Relaxed structures from a DFT study of the gas-phase abstraction ZrCl4 + SiCl3 → ZrCl3 + SiCl4

They can include metastable forms and fragments. Learned potentials proposed many of the starting structures.

The reactants' complex (7 Cl, 1 Si and 1 Zr atoms, doublet), relaxed in ωB97X-D3(BJ):
9
pbc="F F F"
Zr 0.735 0.661 -1.173
Cl 1.175 2.005 0.675
Cl -1.513 0.643 -1.773
Cl 1.646 -1.472 -0.985
Cl 1.846 1.66 -2.95
Cl 0.616 -1.161 2.598
Si -0.741 -0.667 1.184
Cl -1.683 -2.32 0.501
Cl -2.082 0.652 1.925
